Relaxed surfaces of HfSnO3 (R-3)

Miller indices refer to the conventional cell with roughly a = 5.3 Å, c = 21.0 Å. A slab's termination, or an adsorbate's site, needn't be the most stable one. Unless it was free, the lattice is the bulk crystal's, which may come from another functional.

A (0001) slab (4 Hf, 12 O and 4 Sn atoms), relaxed in r2SCAN:
20
Lattice="5.3906 0 0 -2.6953 4.6684 0 0 0 26.5531" pbc="T T F"
Sn 0 0 7.497
O -0.926 1.606 8.594
O 1.767 3.064 8.594
O -0.841 4.667 8.594
Hf 2.695 1.556 9.689
Hf 0 3.112 9.7
O 3.537 0.002 10.794
O 0.928 1.604 10.794
O 3.62 3.063 10.794
Sn 0 0 11.892
Sn 0 3.112 14.661
O 1.77 0.05 15.759
O 4.462 1.508 15.759
O 1.853 3.11 15.759
Hf 0 0 16.854
Hf 2.695 1.556 16.864
O 3.623 0.049 17.959
O 0.926 1.506 17.959
O 3.537 3.114 17.959
Sn 0 3.112 19.056
